Relaxed structures: Fm-3m BaO(100) on P-4m2 Ga2AsP(100) [zincblende (110)]

3 cells of BaO(100) on 2 of Ga2AsP(100), with [011] along [010]; the film is strained by +0.3% and −5.0% in the plane and +1.8% along its normal. The learned potential PET-MAD placed the film on the substrate, for up to three pairs of terminations. DFT then relaxed up to 6 Å on each side of the interface, with the rest of the substrate held and the rest of the film rigid, and the same atoms of each slab alone.

The interface (12 As, 21 Ba, 24 Ga, 21 O and 12 P atoms), relaxed in r2SCAN+rVV10:
90
Lattice="3.9122 0 0 0 11.1223 0 0 0 56" pbc="T T F"
As 0 0.17 7.174
As 0 5.731 7.174
Ga 1.956 4.547 7.909
Ga 1.956 10.108 7.909
Ga 0.007 1.435 9.296
Ga 0.007 6.996 9.296
P 1.962 2.784 9.443
P 1.962 8.345 9.443
As 0.004 0.038 11.335
As 0.004 5.599 11.335
Ga 1.96 4.15 11.393
Ga 1.96 9.711 11.393
Ga 0 1.439 13.32
P 1.956 2.781 13.32
Ga 0 7 13.32
P 1.956 8.342 13.32
As 0 0 15.277
Ga 1.956 4.122 15.277
As 0 5.561 15.277
Ga 1.956 9.683 15.277
Ga 0 1.439 17.233
P 1.956 2.781 17.233
Ga 0 7 17.233
P 1.956 8.342 17.233
As 0 0 19.189
Ga 1.956 4.122 19.189
As 0 5.561 19.189
Ga 1.956 9.683 19.189
Ga 0 1.439 21.145
P 1.956 2.781 21.145
Ga 0 7 21.145
P 1.956 8.342 21.145
As 0 0 23.101
Ga 1.956 4.122 23.101
As 0 5.561 23.101
Ga 1.956 9.683 23.101
P 1.955 2.71 25.001
Ga 3.91 7.056 25.008
Ga 3.911 1.368 25.145
P 1.954 8.398 25.07
Ga 1.955 4.039 26.916
As 3.911 5.465 26.858
Ga 1.954 9.783 27.025
As 3.91 0.092 27.278
Ga 3.911 7.221 28.408
P 1.955 3.05 28.975
P 1.955 8.337 28.966
Ga 3.911 1.776 29.3
O 0.001 1.192 31.096
Ba 1.958 10.403 31.545
Ba 1.97 3.2 32.044
Ba 1.967 6.808 31.95
O 0.004 8.723 32.199
O 0.008 4.917 32.294
Ba 0.01 8.753 34.728
O 1.965 10.676 34.742
Ba 0.009 1.276 34.847
O 1.965 3.088 34.781
O 1.966 6.871 34.753
Ba 0.012 5.05 34.851
O 0.01 1.303 37.607
Ba 1.966 3.157 37.607
O 0.01 5.011 37.607
Ba 1.966 6.864 37.607
O 0.01 8.718 37.607
Ba 1.966 10.572 37.607
Ba 0.01 1.303 40.415
O 1.966 3.157 40.415
Ba 0.01 5.011 40.415
O 1.966 6.864 40.415
Ba 0.01 8.718 40.415
O 1.966 10.572 40.415
O 0.01 1.303 43.222
Ba 1.966 3.157 43.222
O 0.01 5.011 43.222
Ba 1.966 6.864 43.222
O 0.01 8.718 43.222
Ba 1.966 10.572 43.222
Ba 0.012 1.308 46.043
Ba 0.012 5.015 46.043
Ba 0.012 8.722 46.043
O 1.964 3.164 46.111
O 1.964 6.872 46.111
O 1.964 10.579 46.111
O 0.009 1.299 48.662
O 0.009 5.006 48.662
O 0.009 8.714 48.662
Ba 1.967 3.156 48.831
Ba 1.967 6.864 48.831
Ba 1.967 10.571 48.831

The strained slab of Fm-3m BaO(100) alone (21 Ba and 21 O atoms), relaxed in r2SCAN+rVV10:
42
Lattice="3.9122 0 0 0 11.1223 0 0 0 30.24" pbc="T T F"
Ba 1.972 3.156 6.716
Ba 1.972 6.863 6.715
Ba 1.972 10.571 6.714
O 0.014 1.298 6.875
O 0.014 5.006 6.875
O 0.014 8.713 6.874
O 1.971 3.157 9.398
O 1.971 6.864 9.399
O 1.971 10.572 9.398
Ba 0.015 1.302 9.497
Ba 0.015 5.009 9.498
Ba 0.015 8.717 9.496
O 0.015 1.302 12.318
Ba 1.971 3.155 12.318
O 0.015 5.009 12.318
Ba 1.971 6.863 12.318
O 0.015 8.716 12.318
Ba 1.971 10.57 12.318
Ba 0.015 1.302 15.125
O 1.971 3.155 15.125
Ba 0.015 5.009 15.125
O 1.971 6.863 15.125
Ba 0.015 8.716 15.125
O 1.971 10.57 15.125
O 0.015 1.302 17.932
Ba 1.971 3.155 17.932
O 0.015 5.009 17.932
Ba 1.971 6.863 17.932
O 0.015 8.716 17.932
Ba 1.971 10.57 17.932
Ba 0.017 1.306 20.754
O 1.969 3.163 20.822
Ba 0.017 5.014 20.754
O 1.969 6.87 20.822
Ba 0.017 8.721 20.754
O 1.969 10.578 20.822
O 0.014 1.298 23.373
O 0.014 5.005 23.373
O 0.014 8.712 23.373
Ba 1.972 3.155 23.542
Ba 1.972 6.862 23.542
Ba 1.972 10.57 23.542

The interface (12 As, 21 Ba, 24 Ga, 21 O and 12 P atoms), relaxed in r2SCAN+rVV10:
90
Lattice="3.9122 0 0 0 11.1223 0 0 0 56" pbc="T T F"
P 1.956 2.947 6.915
P 1.956 8.508 6.915
Ga 3.911 1.808 7.456
Ga 3.911 7.369 7.456
Ga 1.962 4.116 8.983
As 0.005 5.553 9.026
Ga 1.962 9.678 8.983
As 0.005 11.114 9.026
Ga 0.002 1.444 10.997
P 1.958 2.796 10.983
Ga 0.002 7.005 10.997
P 1.958 8.357 10.983
As 0 0 12.944
Ga 1.956 4.122 12.944
As 0 5.561 12.944
Ga 1.956 9.683 12.944
Ga 0 1.439 14.9
P 1.956 2.781 14.9
Ga 0 7 14.9
P 1.956 8.342 14.9
As 0 0 16.856
Ga 1.956 4.122 16.856
As 0 5.561 16.856
Ga 1.956 9.683 16.856
Ga 0 1.439 18.812
P 1.956 2.781 18.812
Ga 0 7 18.812
P 1.956 8.342 18.812
As 0 0 20.769
Ga 1.956 4.122 20.769
As 0 5.561 20.769
Ga 1.956 9.683 20.769
Ga 0 1.439 22.725
P 1.956 2.781 22.725
Ga 0 7 22.725
P 1.956 8.342 22.725
As 3.91 0.021 24.713
Ga 1.954 4.146 24.652
As 3.91 5.591 24.719
Ga 1.954 9.691 24.668
P 1.952 2.793 26.608
P 1.951 8.329 26.634
Ga 3.908 1.443 26.72
Ga 3.908 6.973 26.761
Ga 1.951 4.53 28.155
Ga 1.951 10.084 28.166
As 3.907 0.178 28.824
As 3.907 5.708 28.897
Ba 3.882 3.856 32.203
Ba 3.883 7.549 32.153
Ba 3.876 0.165 32.253
O 1.924 2.023 32.436
O 1.925 5.71 32.42
O 1.924 9.408 32.364
O 3.88 3.859 34.95
O 3.88 7.574 34.946
O 3.879 0.145 34.978
Ba 1.923 2.014 35.035
Ba 1.925 5.717 35.007
Ba 1.923 9.405 35.005
Ba 3.879 0.152 37.839
O 1.923 2.006 37.839
Ba 3.879 3.859 37.839
O 1.923 5.713 37.839
Ba 3.879 7.567 37.839
O 1.923 9.42 37.839
O 3.879 0.152 40.646
Ba 1.923 2.006 40.646
O 3.879 3.859 40.646
Ba 1.923 5.713 40.646
O 3.879 7.567 40.646
Ba 1.923 9.42 40.646
Ba 3.879 0.152 43.453
O 1.923 2.006 43.453
Ba 3.879 3.859 43.453
O 1.923 5.713 43.453
Ba 3.879 7.567 43.453
O 1.923 9.42 43.453
O 3.877 0.159 46.343
Ba 1.925 2.01 46.275
O 3.877 3.867 46.343
Ba 1.925 5.717 46.275
O 3.877 7.574 46.343
Ba 1.925 9.425 46.275
O 1.922 2.001 48.894
O 1.922 5.709 48.894
O 1.922 9.416 48.894
Ba 3.88 0.151 49.063
Ba 3.88 3.859 49.063
Ba 3.88 7.566 49.063
